Relaxed structures: Pmc21 AlGaN2(100) [wurtzite (11-20)] on P2/c Lu2WO6(101)

3 cells of AlGaN2(100) on 1 of Lu2WO6(101), with [010] along [010]; the film is strained by −2.5% and −4.2% in the plane and +2.6% along its normal. The learned potential PET-MAD placed the film on the substrate, for up to three pairs of terminations. DFT then relaxed up to 6 Å on each side of the interface, with the rest of the substrate held and the rest of the film rigid, and the same atoms of each slab alone.

The interface (36 Al, 36 Ga, 28 Lu, 72 N, 84 O and 14 W atoms), relaxed in r2SCAN+rVV10:
270
Lattice="5.2086 0 0 0 14.8851 0 0 0 50.4" pbc="T T F"
O 2.991 2.24 6.506
O 0.14 6.966 6.712
O 0.239 1.156 6.814
O 2.94 9.695 6.785
O 2.598 14.404 6.764
O 4.887 11.633 6.875
W 3.765 0.77 7.363
Lu 1.447 8.275 7.63
Lu 4.197 5.746 7.801
Lu 1.475 2.615 7.934
Lu 1.006 13.185 7.87
W 3.898 10.627 7.972
O 0.337 4.303 8.525
O 4.512 14.278 8.528
O 5.159 9.408 8.616
O 2.625 11.857 8.636
O 2.472 6.706 8.682
O 3.242 1.659 8.915
O 2.792 4.307 9.333
O 2.664 9.352 9.359
O 5.133 6.579 9.537
O 5.147 11.844 9.455
O 1.838 14.3 9.614
O 0.645 1.72 9.702
W 1.397 5.453 9.941
Lu 3.677 13.162 10.245
Lu 4.192 2.97 10.517
Lu 3.613 7.866 10.544
Lu 1.234 10.488 10.464
W 1.286 0.524 10.972
O 0.748 4.263 11.159
O 1.938 6.59 11.263
O 5.044 9.162 11.499
O 5.064 14.34 11.452
O 2.678 1.754 11.57
O 2.817 11.589 11.571
O 2.411 14.234 12.081
O 0.185 1.783 12.187
O 2.504 9.187 12.163
O 3.386 4.293 12.269
O 0.165 11.478 12.27
O 4.481 6.648 12.371
W 3.932 10.377 12.737
Lu 1.641 3.17 13.021
Lu 3.966 0.46 13.187
Lu 0.957 7.903 13.187
Lu 1.641 12.636 13.354
W 3.932 5.429 13.638
O 4.481 9.158 14.004
O 0.165 4.328 14.105
O 3.386 11.513 14.106
O 2.504 6.619 14.212
O 0.185 14.023 14.188
O 2.411 1.572 14.294
O 2.797 4.208 14.768
O 2.705 14.046 14.85
O 5.023 6.642 14.874
O 5.043 1.452 14.957
O 1.823 9.152 14.956
O 0.727 11.507 15.058
W 1.277 0.351 15.424
Lu 3.568 8.029 15.708
Lu 1.242 5.32 15.874
Lu 4.252 12.762 15.874
Lu 3.568 2.61 16.041
W 1.277 10.288 16.325
O 0.727 14.017 16.691
O 1.823 1.487 16.792
O 5.043 9.187 16.791
O 5.023 3.997 16.875
O 2.705 11.478 16.899
O 2.797 6.431 16.981
O 2.504 4.02 17.536
O 2.411 9.067 17.455
O 0.165 6.311 17.644
O 0.185 11.502 17.561
O 3.386 14.012 17.643
O 4.481 1.481 17.744
W 3.932 5.21 18.111
Lu 1.641 12.889 18.395
Lu 0.957 2.737 18.561
Lu 3.966 10.179 18.561
Lu 1.641 7.469 18.728
W 3.932 0.263 19.012
O 4.481 3.992 19.378
O 3.386 6.346 19.479
O 0.165 14.047 19.478
O 2.529 1.47 19.618
O 0.185 8.856 19.562
O 2.477 11.324 19.658
O 5.045 1.496 20.198
O 2.715 8.882 20.248
O 2.825 13.974 20.206
O 1.852 3.968 20.335
O 5.138 11.168 20.332
O 0.729 6.288 20.37
W 1.353 10.099 20.849
Lu 1.206 0.214 21.207
Lu 3.6 2.786 21.165
Lu 4.298 7.578 21.156
Lu 3.818 12.458 21.383
W 1.297 5.116 21.675
O 0.683 8.907 22.07
O 0.323 13.482 22.08
O 2.075 11.191 22.175
O 5.175 3.92 22.254
O 2.59 6.359 22.285
O 2.549 1.211 22.557
O 2.571 3.902 22.736
O 0.036 6.4 22.764
O 4.994 1.355 22.883
O 4.7 11.328 23.126
O 3.209 8.928 23.24
O 3.069 13.72 23.281
Lu 1.15 12.561 23.802
W 3.814 0.366 23.912
Lu 1.255 2.626 23.942
Lu 3.877 5.169 23.902
Lu 1.382 7.6 23.927
W 3.939 10.148 24.264
O 0.473 14.536 24.492
O 0.884 4.602 24.605
O 0.592 9.568 24.598
O 3.11 1.874 24.844
O 3.097 6.885 24.84
O 2.862 11.568 24.913
N 3.693 14.437 25.966
N 0.426 1.987 26.085
N 3.895 4.477 26.136
N 0.457 7.015 26.087
N 3.847 9.446 26.149
N 0.301 11.938 26.056
Al 0.305 0.157 26.192
Al 0.443 5.146 26.198
Al 3.917 7.53 26.211
Al 3.783 12.569 26.16
Al 3.937 2.668 26.26
Al 0.438 10.105 26.304
Ga 2.946 0.173 27.686
Ga 1.239 2.646 27.704
Ga 3.054 5.111 27.713
Ga 1.262 7.56 27.72
Ga 1.163 12.544 27.697
N 1.122 14.462 27.736
N 3.065 2.072 27.788
N 1.221 4.569 27.785
N 3.097 7.051 27.803
N 1.223 9.516 27.817
Ga 3.027 10.1 27.784
N 3.015 12.029 27.764
N 0.399 2.015 29.348
N 3.821 14.428 29.313
Al 0.364 0.162 29.356
Al 3.863 2.639 29.379
N 3.877 4.496 29.368
Al 0.412 5.117 29.372
N 0.413 6.982 29.366
Al 3.877 7.591 29.386
N 3.874 9.462 29.374
Al 0.402 10.08 29.402
N 0.364 11.94 29.351
Al 3.829 12.572 29.364
Ga 3.006 0.159 30.962
N 3.068 2.081 30.98
Ga 1.236 2.645 30.963
N 1.194 4.571 30.985
Ga 3.026 5.12 30.967
N 3.076 7.05 30.984
Ga 1.247 7.6 30.973
N 1.195 9.534 30.99
Ga 3.021 10.088 30.983
N 3.056 12.018 30.973
Ga 1.222 12.571 30.962
N 1.166 14.495 30.961
Al 0.397 0.164 32.583
N 0.392 2.028 32.583
Al 3.851 2.634 32.583
N 3.866 4.495 32.584
Al 0.397 5.126 32.583
N 0.392 6.99 32.583
Al 3.851 7.596 32.583
N 3.866 9.457 32.584
Al 0.397 10.087 32.583
N 0.392 11.951 32.583
Al 3.851 12.557 32.583
N 3.866 14.419 32.584
Ga 3.014 0.155 34.195
N 3.061 2.082 34.194
Ga 1.233 2.647 34.194
N 1.181 4.578 34.195
Ga 3.014 5.116 34.195
N 3.061 7.043 34.194
Ga 1.233 7.609 34.194
N 1.181 9.539 34.195
Ga 3.014 10.078 34.195
N 3.061 12.005 34.194
Ga 1.233 12.571 34.194
N 1.181 14.501 34.195
Al 0.397 0.164 35.806
N 0.392 2.028 35.805
Al 3.851 2.634 35.805
N 3.866 4.495 35.806
Al 0.397 5.126 35.806
N 0.392 6.99 35.805
Al 3.851 7.596 35.805
N 3.866 9.457 35.806
Al 0.397 10.087 35.806
N 0.392 11.951 35.805
Al 3.851 12.557 35.805
N 3.866 14.419 35.806
Ga 3.014 0.155 37.417
N 3.061 2.082 37.416
Ga 1.233 2.647 37.416
N 1.181 4.578 37.417
Ga 3.014 5.116 37.417
N 3.061 7.043 37.416
Ga 1.233 7.609 37.416
N 1.181 9.539 37.417
Ga 3.014 10.078 37.417
N 3.061 12.005 37.416
Ga 1.233 12.571 37.416
N 1.181 14.501 37.417
Al 0.393 0.162 39.023
N 0.386 2.023 39.021
Al 3.852 2.638 39.021
N 3.86 4.5 39.023
Al 0.393 5.124 39.023
N 0.386 6.985 39.021
Al 3.852 7.6 39.021
N 3.86 9.461 39.023
Al 0.393 10.085 39.023
N 0.386 11.947 39.021
Al 3.852 12.562 39.021
N 3.86 14.423 39.023
Ga 3.004 0.164 40.615
N 3.074 2.093 40.639
Ga 1.24 2.646 40.614
N 1.17 4.575 40.639
Ga 3.004 5.126 40.615
N 3.074 7.055 40.639
Ga 1.24 7.608 40.614
N 1.17 9.537 40.639
Ga 3.004 10.088 40.615
N 3.074 12.016 40.639
Ga 1.24 12.569 40.614
N 1.17 14.499 40.639
N 0.392 2.017 42.241
N 3.852 4.497 42.241
N 0.392 6.979 42.241
N 3.852 9.459 42.241
N 0.392 11.941 42.241
N 3.852 14.421 42.241
Al 0.375 0.16 42.269
Al 3.871 2.641 42.268
Al 0.375 5.122 42.269
Al 3.871 7.602 42.268
Al 0.375 10.083 42.269
Al 3.871 12.564 42.268
Ga 2.86 0.284 43.678
Ga 1.385 2.766 43.678
Ga 2.86 5.246 43.678
Ga 1.385 7.728 43.678
Ga 2.86 10.208 43.678
Ga 1.385 12.689 43.678
N 3.093 2.086 43.86
N 1.15 4.568 43.86
N 3.093 7.048 43.86
N 1.15 9.53 43.86
N 3.093 12.01 43.86
N 1.15 14.491 43.86

The strained slab of Pmc21 AlGaN2(100) [wurtzite (11-20)] alone (36 Al, 36 Ga and 72 N atoms), relaxed in r2SCAN+rVV10:
144
Lattice="5.2086 0 0 0 14.8851 0 0 0 32" pbc="T T F"
N 3.639 0.657 7.109
N 1.829 3.138 7.11
N 3.639 5.619 7.109
N 1.829 8.1 7.109
N 3.64 10.581 7.109
N 1.829 13.062 7.109
Al 3.457 2.415 7.33
Al 2.012 4.896 7.33
Al 3.457 7.377 7.33
Al 2.012 9.858 7.33
Al 3.457 12.339 7.33
Al 2.012 14.819 7.33
Ga 4.46 0.04 8.725
Ga 1.009 2.521 8.726
Ga 4.46 5.001 8.725
Ga 1.009 7.483 8.726
Ga 4.46 9.963 8.725
Ga 1.009 12.444 8.726
N 1.076 0.591 8.78
N 4.393 3.071 8.78
N 1.076 5.553 8.78
N 4.393 8.033 8.78
N 1.076 10.514 8.78
N 4.393 12.995 8.78
Al 1.865 0.032 10.396
N 3.613 0.65 10.374
Al 3.604 2.512 10.397
N 1.857 3.132 10.375
Al 1.866 4.994 10.396
N 3.613 5.612 10.374
Al 3.604 7.474 10.397
N 1.857 8.094 10.375
Al 1.865 9.956 10.396
N 3.613 10.574 10.374
Al 3.604 12.436 10.396
N 1.857 13.056 10.375
Ga 4.448 0.026 11.987
N 1.071 0.584 11.995
Ga 1.022 2.511 11.99
N 4.398 3.061 11.996
Ga 4.448 4.988 11.987
N 1.071 5.545 11.995
Ga 1.022 7.473 11.99
N 4.398 8.022 11.996
Ga 4.448 9.949 11.987
N 1.071 10.507 11.995
Ga 1.022 12.435 11.99
N 4.398 12.984 11.996
Al 1.855 0.038 13.601
N 3.604 0.644 13.601
Al 3.61 2.508 13.602
N 1.869 3.138 13.602
Al 1.855 5 13.601
N 3.604 5.606 13.601
Al 3.61 7.47 13.602
N 1.869 8.1 13.602
Al 1.855 9.961 13.601
N 3.604 10.567 13.601
Al 3.61 12.432 13.602
N 1.869 13.062 13.602
Ga 4.445 0.025 15.212
N 1.065 0.59 15.212
Ga 1.018 2.517 15.213
N 4.394 3.056 15.213
Ga 4.445 4.986 15.212
N 1.065 5.552 15.212
Ga 1.018 7.479 15.213
N 4.394 8.018 15.213
Ga 4.445 9.948 15.212
N 1.065 10.514 15.212
Ga 1.018 12.441 15.213
N 4.394 12.98 15.213
Al 1.855 0.038 16.823
N 3.604 0.644 16.823
Al 3.61 2.508 16.824
N 1.869 3.138 16.824
Al 1.855 5 16.823
N 3.604 5.606 16.823
Al 3.61 7.47 16.824
N 1.869 8.1 16.824
Al 1.855 9.961 16.823
N 3.604 10.567 16.823
Al 3.61 12.432 16.824
N 1.869 13.062 16.824
Ga 4.445 0.025 18.434
N 1.065 0.59 18.434
Ga 1.018 2.517 18.436
N 4.394 3.056 18.435
Ga 4.445 4.986 18.434
N 1.065 5.552 18.434
Ga 1.018 7.479 18.436
N 4.394 8.018 18.435
Ga 4.445 9.948 18.434
N 1.065 10.514 18.434
Ga 1.018 12.441 18.436
N 4.394 12.98 18.435
Al 1.856 0.034 20.04
N 3.599 0.649 20.039
Al 3.605 2.51 20.041
N 1.863 3.134 20.041
Al 1.856 4.995 20.04
N 3.599 5.611 20.039
Al 3.605 7.472 20.041
N 1.863 8.096 20.041
Al 1.856 9.957 20.04
N 3.599 10.572 20.039
Al 3.605 12.433 20.041
N 1.863 13.057 20.041
Ga 4.452 0.026 21.633
Ga 1.008 2.508 21.633
Ga 4.452 4.988 21.633
Ga 1.008 7.47 21.633
Ga 4.452 9.95 21.633
Ga 1.008 12.431 21.633
N 1.077 0.579 21.657
N 4.383 3.058 21.657
N 1.077 5.541 21.657
N 4.383 8.02 21.657
N 1.077 10.502 21.657
N 4.383 12.982 21.657
Al 1.875 0.031 23.286
N 3.605 0.655 23.259
Al 3.587 2.512 23.287
N 1.856 3.136 23.259
Al 1.875 4.993 23.286
N 3.605 5.616 23.259
Al 3.587 7.474 23.287
N 1.856 8.098 23.259
Al 1.875 9.955 23.286
N 3.605 10.578 23.259
Al 3.587 12.436 23.287
N 1.856 13.06 23.259
Ga 0.864 2.388 24.696
Ga 4.597 4.868 24.696
Ga 0.864 7.35 24.696
Ga 4.597 9.83 24.696
Ga 0.864 12.311 24.696
Ga 4.597 14.791 24.696
N 1.097 0.586 24.878
N 4.363 3.066 24.879
N 1.097 5.547 24.878
N 4.363 8.027 24.879
N 1.097 10.509 24.878
N 4.363 12.989 24.879

The interface (36 Al, 36 Ga, 28 Lu, 72 N, 84 O and 14 W atoms), relaxed in r2SCAN+rVV10:
270
Lattice="5.2086 0 0 0 14.8851 0 0 0 50.4" pbc="T T F"
O 0.003 14.455 6.521
O 2.582 0.904 6.662
O 5.133 2.241 6.829
O 2.532 4.405 6.861
O 4.691 11.52 6.948
O 2.77 9.547 6.988
W 4.18 0.821 7.389
Lu 1.743 2.765 7.813
Lu 3.927 5.226 8.013
Lu 0.681 13.131 8.033
W 3.742 10.599 8.107
Lu 1.467 8.245 8.152
O 4.979 9.341 8.723
O 2.432 11.785 8.736
O 4.326 14.359 8.805
O 3.515 1.955 8.861
O 0.354 4.229 8.938
O 2.643 6.695 8.877
O 0.108 6.708 9.345
O 4.926 11.771 9.544
O 2.515 9.281 9.583
O 2.875 4.411 9.73
O 1.746 14.239 9.715
O 0.8 1.724 9.768
W 1.37 5.447 10.116
Lu 3.564 13.221 10.438
Lu 4.298 2.932 10.618
Lu 1.172 10.566 10.638
Lu 3.667 7.785 10.673
W 1.281 0.55 11.06
O 0.731 4.371 11.427
O 1.847 6.698 11.399
O 5.031 9.175 11.602
O 5.048 14.352 11.569
O 2.697 1.733 11.667
O 2.789 11.588 11.705
O 2.411 14.234 12.205
O 0.185 1.783 12.311
O 2.504 9.187 12.287
O 3.386 4.293 12.394
O 0.165 11.478 12.395
O 4.481 6.648 12.495
W 3.932 10.377 12.861
Lu 1.641 3.17 13.145
Lu 3.966 0.46 13.312
Lu 0.957 7.903 13.312
Lu 1.641 12.636 13.478
W 3.932 5.429 13.762
O 4.481 9.158 14.129
O 0.165 4.328 14.229
O 3.386 11.513 14.23
O 2.504 6.619 14.336
O 0.185 14.023 14.312
O 2.411 1.572 14.418
O 2.797 4.208 14.892
O 5.023 6.642 14.998
O 2.705 14.046 14.974
O 5.043 1.452 15.081
O 1.823 9.152 15.08
O 0.727 11.507 15.182
W 1.277 0.351 15.548
Lu 3.568 8.029 15.832
Lu 1.242 5.32 15.999
Lu 4.252 12.762 15.999
Lu 3.568 2.61 16.165
W 1.277 10.288 16.449
O 0.727 14.017 16.815
O 1.823 1.487 16.917
O 5.043 9.187 16.916
O 5.023 3.997 16.999
O 2.705 11.478 17.023
O 2.797 6.431 17.105
O 2.411 9.067 17.579
O 2.504 4.02 17.661
O 0.185 11.502 17.685
O 0.165 6.311 17.768
O 3.386 14.012 17.767
O 4.481 1.481 17.869
W 3.932 5.21 18.235
Lu 1.641 12.889 18.519
Lu 0.957 2.737 18.685
Lu 3.966 10.179 18.685
Lu 1.641 7.469 18.852
W 3.932 0.263 19.136
O 4.481 3.992 19.502
O 3.386 6.346 19.604
O 0.165 14.047 19.603
O 0.185 8.856 19.686
O 2.569 1.442 19.835
O 2.41 11.29 19.759
O 5.114 1.481 20.27
O 2.658 8.886 20.347
O 2.792 13.921 20.297
O 0.787 6.299 20.444
O 1.895 3.949 20.459
O 5.038 11.177 20.473
W 1.27 10.081 20.931
Lu 4.231 7.578 21.245
Lu 1.255 0.196 21.425
Lu 3.668 2.719 21.398
Lu 3.633 12.426 21.537
W 1.339 5.122 21.762
O 0.567 8.97 22.229
O 1.891 11.284 22.209
O 0.032 3.922 22.387
O 2.582 6.341 22.472
O 5.163 13.707 22.495
O 4.997 1.303 22.738
O 5.169 6.399 22.712
O 2.639 1.227 22.88
O 2.536 3.916 22.894
O 3.039 8.713 23.048
O 2.709 13.707 23.164
O 4.493 11.114 23.354
W 4.066 0.072 23.857
Lu 1.277 7.569 23.933
Lu 1.151 2.559 23.994
Lu 4.101 5.055 24.006
Lu 1.077 12.488 23.97
W 3.661 9.864 24.279
O 1.796 10.402 24.584
O 0.667 0.448 24.737
O 4.489 3.138 24.775
O 1.002 5.589 24.762
O 4.478 13.241 24.874
O 4.656 8.399 24.968
N 3.437 0.626 25.725
Al 3.594 2.522 26.099
N 1.881 3.129 26.083
N 3.561 5.669 26.112
N 1.999 8.154 26.132
N 1.846 12.979 26.084
Al 1.695 14.825 26.06
Al 1.823 4.988 26.17
N 3.718 10.603 26.164
Al 3.603 12.502 26.19
Al 3.692 7.473 26.279
Al 1.91 9.964 26.332
Ga 4.391 0.054 27.635
N 1.029 0.564 27.689
Ga 1.031 2.517 27.664
N 4.389 3.011 27.725
Ga 4.424 4.966 27.675
Ga 1.109 7.448 27.717
Ga 1.016 12.479 27.728
N 1.044 5.531 27.777
N 4.495 8.035 27.835
Ga 4.5 9.939 27.815
N 1.083 10.55 27.827
N 4.383 13.019 27.776
Al 1.821 0.043 29.326
N 3.576 0.646 29.285
Al 3.599 2.512 29.334
N 1.848 3.108 29.331
N 3.6 5.581 29.34
Al 1.85 4.97 29.355
Al 3.643 7.438 29.387
N 1.911 8.093 29.363
Al 1.887 9.949 29.406
N 3.616 10.598 29.372
Al 3.595 12.462 29.375
N 1.85 13.071 29.356
Ga 4.43 0.035 30.936
N 1.06 0.578 30.952
Ga 1.018 2.507 30.954
N 4.387 3.039 30.956
Ga 4.441 4.968 30.955
N 1.066 5.528 30.964
Ga 1.037 7.453 30.959
N 4.418 8.014 30.981
Ga 4.457 9.939 30.976
N 1.07 10.513 30.976
Ga 1.012 12.443 30.965
N 4.39 12.994 30.972
Al 1.852 0.033 32.571
N 3.601 0.64 32.571
Al 3.607 2.504 32.572
N 1.867 3.134 32.572
Al 1.852 4.995 32.571
N 3.601 5.601 32.571
Al 3.607 7.465 32.572
N 1.867 8.095 32.572
Al 1.852 9.957 32.571
N 3.601 10.563 32.571
Al 3.607 12.427 32.572
N 1.867 13.057 32.572
Ga 4.442 0.02 34.182
N 1.062 0.586 34.182
Ga 1.015 2.513 34.183
N 4.391 3.052 34.183
Ga 4.442 4.982 34.182
N 1.062 5.547 34.182
Ga 1.015 7.474 34.183
N 4.391 8.013 34.183
Ga 4.442 9.944 34.182
N 1.062 10.509 34.182
Ga 1.015 12.436 34.183
N 4.391 12.975 34.183
Al 1.852 0.033 35.793
N 3.601 0.64 35.793
Al 3.607 2.504 35.794
N 1.867 3.134 35.794
Al 1.852 4.995 35.793
N 3.601 5.601 35.793
Al 3.607 7.465 35.794
N 1.867 8.095 35.794
Al 1.852 9.957 35.793
N 3.601 10.563 35.793
Al 3.607 12.427 35.794
N 1.867 13.057 35.794
Ga 4.442 0.02 37.404
N 1.062 0.586 37.404
Ga 1.015 2.513 37.406
N 4.391 3.052 37.405
Ga 4.442 4.982 37.404
N 1.062 5.547 37.404
Ga 1.015 7.474 37.406
N 4.391 8.013 37.405
Ga 4.442 9.944 37.404
N 1.062 10.509 37.404
Ga 1.015 12.436 37.406
N 4.391 12.975 37.405
Al 1.853 0.029 39.01
N 3.596 0.644 39.009
Al 3.602 2.505 39.011
N 1.86 3.129 39.011
Al 1.853 4.991 39.01
N 3.596 5.606 39.009
Al 3.602 7.467 39.011
N 1.86 8.091 39.011
Al 1.853 9.953 39.01
N 3.596 10.568 39.009
Al 3.602 12.429 39.011
N 1.86 13.053 39.011
Ga 4.449 0.022 40.603
N 1.074 0.575 40.627
Ga 1.005 2.503 40.603
N 4.38 3.054 40.627
Ga 4.449 4.983 40.603
N 1.074 5.536 40.627
Ga 1.005 7.465 40.603
N 4.38 8.015 40.627
Ga 4.449 9.945 40.603
N 1.074 10.498 40.627
Ga 1.005 12.427 40.603
N 4.38 12.977 40.627
N 3.602 0.65 42.229
N 1.853 3.132 42.229
N 3.602 5.612 42.229
N 1.853 8.094 42.229
N 3.602 10.574 42.229
N 1.853 13.055 42.229
Al 1.871 0.027 42.256
Al 3.584 2.508 42.257
Al 1.871 4.989 42.256
Al 3.584 7.469 42.257
Al 1.871 9.95 42.256
Al 3.584 12.431 42.257
Ga 0.861 2.383 43.666
Ga 4.594 4.863 43.666
Ga 0.861 7.345 43.666
Ga 4.594 9.825 43.666
Ga 0.861 12.307 43.666
Ga 4.594 14.787 43.666
N 1.094 0.581 43.849
N 4.36 3.061 43.849
N 1.094 5.543 43.849
N 4.36 8.023 43.849
N 1.094 10.505 43.849
N 4.36 12.984 43.849

The interface (36 Al, 36 Ga, 28 Lu, 72 N, 84 O and 14 W atoms), relaxed in r2SCAN+rVV10:
270
Lattice="5.2086 0 0 0 14.8851 0 0 0 51.2" pbc="T T F"
O 2.991 2.24 6.811
O 0.14 6.966 7.018
O 0.239 1.156 7.119
O 2.94 9.695 7.091
O 2.598 14.404 7.069
O 4.887 11.633 7.181
W 3.765 0.77 7.669
Lu 1.447 8.275 7.935
Lu 4.197 5.746 8.106
Lu 1.475 2.615 8.239
Lu 1.006 13.185 8.176
W 3.898 10.627 8.278
O 0.337 4.303 8.831
O 4.512 14.278 8.834
O 5.159 9.408 8.922
O 2.625 11.857 8.942
O 2.472 6.706 8.988
O 3.242 1.659 9.221
O 2.792 4.307 9.639
O 2.664 9.352 9.665
O 5.133 6.579 9.843
O 5.147 11.844 9.76
O 1.838 14.3 9.92
O 0.645 1.72 10.007
W 1.397 5.453 10.247
Lu 3.677 13.162 10.551
Lu 4.192 2.97 10.823
Lu 3.613 7.866 10.85
Lu 1.234 10.488 10.77
W 1.286 0.524 11.278
O 0.748 4.263 11.465
O 1.938 6.59 11.569
O 5.044 9.162 11.805
O 5.064 14.34 11.758
O 2.678 1.754 11.876
O 2.817 11.589 11.876
O 2.411 14.234 12.387
O 0.185 1.783 12.493
O 2.504 9.187 12.469
O 3.386 4.293 12.575
O 0.165 11.478 12.576
O 4.481 6.648 12.676
W 3.932 10.377 13.043
Lu 1.641 3.17 13.327
Lu 3.966 0.46 13.493
Lu 0.957 7.903 13.493
Lu 1.641 12.636 13.66
W 3.932 5.429 13.944
O 4.481 9.158 14.31
O 0.165 4.328 14.41
O 3.386 11.513 14.411
O 2.504 6.619 14.518
O 0.185 14.023 14.494
O 2.411 1.572 14.6
O 2.797 4.208 15.074
O 5.023 6.642 15.18
O 2.705 14.046 15.155
O 5.043 1.452 15.263
O 1.823 9.152 15.262
O 0.727 11.507 15.363
W 1.277 0.351 15.73
Lu 3.568 8.029 16.013
Lu 1.242 5.32 16.18
Lu 4.252 12.762 16.18
Lu 3.568 2.61 16.347
W 1.277 10.288 16.631
O 0.727 14.017 16.997
O 1.823 1.487 17.098
O 5.043 9.187 17.097
O 5.023 3.997 17.18
O 2.705 11.478 17.205
O 2.797 6.431 17.287
O 2.504 4.02 17.842
O 2.411 9.067 17.76
O 0.165 6.311 17.95
O 0.185 11.502 17.866
O 3.386 14.012 17.949
O 4.481 1.481 18.05
W 3.932 5.21 18.416
Lu 1.641 12.889 18.7
Lu 0.957 2.737 18.867
Lu 3.966 10.179 18.867
Lu 1.641 7.469 19.034
W 3.932 0.263 19.317
O 4.481 3.992 19.684
O 3.386 6.346 19.785
O 0.165 14.047 19.784
O 2.547 1.488 19.919
O 0.185 8.856 19.867
O 2.41 11.292 19.957
O 2.726 8.879 20.413
O 2.756 13.943 20.419
O 5.065 1.502 20.575
O 5.036 11.125 20.674
O 1.917 4.023 20.786
O 0.789 6.413 20.909
W 1.298 10.04 21.084
Lu 3.63 2.847 21.47
Lu 4.223 7.699 21.489
Lu 1.235 0.15 21.612
Lu 3.545 12.338 21.677
W 1.401 5.19 22.127
O 0.837 8.724 22.262
O 1.827 11.174 22.44
O 4.793 13.873 22.431
O 5.077 4.176 22.462
O 2.795 1.29 22.721
O 2.921 6.362 22.703
O 3.42 9.076 23.058
O 2.381 13.665 23.168
O 2.44 3.98 23.34
O 0.102 1.033 23.547
O 4.468 11.476 23.503
O 0.586 6.225 23.675
W 3.861 14.827 23.878
Lu 1.847 7.902 24.145
Lu 4.137 5.047 24.307
Lu 1.227 12.255 24.275
Lu 1.522 2.388 24.425
O 0.69 9.643 24.48
W 4.126 9.991 24.543
O 4.685 3.18 24.93
O 4.453 13.496 25.003
O 2.594 0.618 25.149
O 3.788 8.151 25.232
O 2.578 10.805 25.267
N 4.702 5.631 26.545
N 4.821 10.646 26.545
N 1.484 13.034 26.542
N 1.613 3.193 26.582
N 1.412 8.058 26.556
Ga 1.424 9.977 26.619
Ga 1.521 0.039 26.664
N 5.005 0.727 26.711
Ga 4.909 2.568 26.668
Ga 4.814 7.529 26.668
Ga 4.852 12.593 26.702
Ga 1.23 4.984 26.831
Al 4.12 0.163 28.21
N 2.378 0.754 28.235
Al 2.333 2.6 28.203
N 4.058 3.264 28.234
Al 3.965 5.103 28.206
N 2.231 5.736 28.231
Al 2.219 7.599 28.176
N 3.968 8.213 28.233
Al 4.015 10.074 28.187
N 2.267 10.659 28.209
Al 2.25 12.52 28.165
N 3.983 13.177 28.24
Ga 1.484 0.13 29.818
Ga 4.894 2.602 29.836
N 1.515 3.17 29.817
N 4.784 5.658 29.812
Ga 4.837 7.589 29.829
N 1.463 8.128 29.821
Ga 1.431 10.056 29.826
N 4.804 10.611 29.808
Ga 4.862 12.539 29.835
N 1.488 13.081 29.805
N 4.862 0.681 29.86
Ga 1.406 5.091 29.861
Al 4.041 0.135 31.439
N 2.301 0.761 31.443
Al 2.289 2.619 31.437
N 4.031 3.247 31.435
Al 4.018 5.105 31.434
N 2.275 5.732 31.438
Al 2.263 7.595 31.43
N 4.008 8.208 31.443
Al 4.022 10.069 31.43
N 2.276 10.688 31.433
Al 2.269 12.549 31.427
N 4.017 13.159 31.438
Ga 1.438 0.145 33.045
N 4.814 0.684 33.045
Ga 4.866 2.614 33.044
N 1.486 3.18 33.044
Ga 1.438 5.106 33.045
N 4.814 5.645 33.045
Ga 4.866 7.575 33.044
N 1.486 8.141 33.044
Ga 1.438 10.068 33.045
N 4.814 10.607 33.045
Ga 4.866 12.537 33.044
N 1.486 13.103 33.044
Al 4.03 0.136 34.656
N 2.29 0.766 34.656
Al 2.276 2.627 34.655
N 4.025 3.233 34.655
Al 4.03 5.097 34.656
N 2.29 5.727 34.656
Al 2.276 7.589 34.655
N 4.025 8.195 34.655
Al 4.03 10.059 34.656
N 2.29 10.689 34.656
Al 2.276 12.551 34.655
N 4.025 13.157 34.655
Ga 1.438 0.145 36.267
N 4.814 0.684 36.267
Ga 4.866 2.614 36.266
N 1.486 3.18 36.266
Ga 1.438 5.106 36.267
N 4.814 5.645 36.267
Ga 4.866 7.575 36.266
N 1.486 8.141 36.266
Ga 1.438 10.068 36.267
N 4.814 10.607 36.267
Ga 4.866 12.537 36.266
N 1.486 13.103 36.266
Al 4.03 0.136 37.878
N 2.29 0.766 37.878
Al 2.276 2.627 37.877
N 4.025 3.233 37.877
Al 4.03 5.097 37.878
N 2.29 5.727 37.878
Al 2.276 7.589 37.877
N 4.025 8.195 37.877
Al 4.03 10.059 37.878
N 2.29 10.689 37.878
Al 2.276 12.551 37.877
N 4.025 13.157 37.877
Ga 1.439 0.142 39.485
N 4.818 0.691 39.481
Ga 4.87 2.619 39.487
N 1.49 3.176 39.482
Ga 1.439 5.103 39.485
N 4.818 5.653 39.481
Ga 4.87 7.58 39.487
N 1.49 8.138 39.482
Ga 1.439 10.065 39.485
N 4.818 10.614 39.481
Ga 4.87 12.542 39.487
N 1.49 13.099 39.482
Al 4.025 0.137 41.076
N 2.278 0.756 41.1
Al 2.285 2.619 41.076
N 4.031 3.236 41.101
Al 4.025 5.099 41.076
N 2.278 5.717 41.1
Al 2.285 7.581 41.076
N 4.031 8.197 41.101
Al 4.025 10.061 41.076
N 2.278 10.679 41.1
Al 2.285 12.542 41.076
N 4.031 13.159 41.101
Ga 1.431 0.147 42.745
N 4.819 0.7 42.691
Ga 4.877 2.628 42.747
N 1.488 3.182 42.69
Ga 1.431 5.109 42.745
N 4.819 5.662 42.691
Ga 4.877 7.59 42.747
N 1.488 8.143 42.69
Ga 1.431 10.071 42.745
N 4.819 10.623 42.691
Ga 4.877 12.551 42.747
N 1.488 13.105 42.69
Al 3.878 0.045 44.13
Al 2.429 2.527 44.129
Al 3.878 5.006 44.13
Al 2.429 7.489 44.129
Al 3.878 9.968 44.13
Al 2.429 12.45 44.129
N 2.256 0.77 44.354
N 4.053 3.25 44.357
N 2.256 5.732 44.354
N 4.053 8.212 44.357
N 2.256 10.693 44.354
N 4.053 13.173 44.357
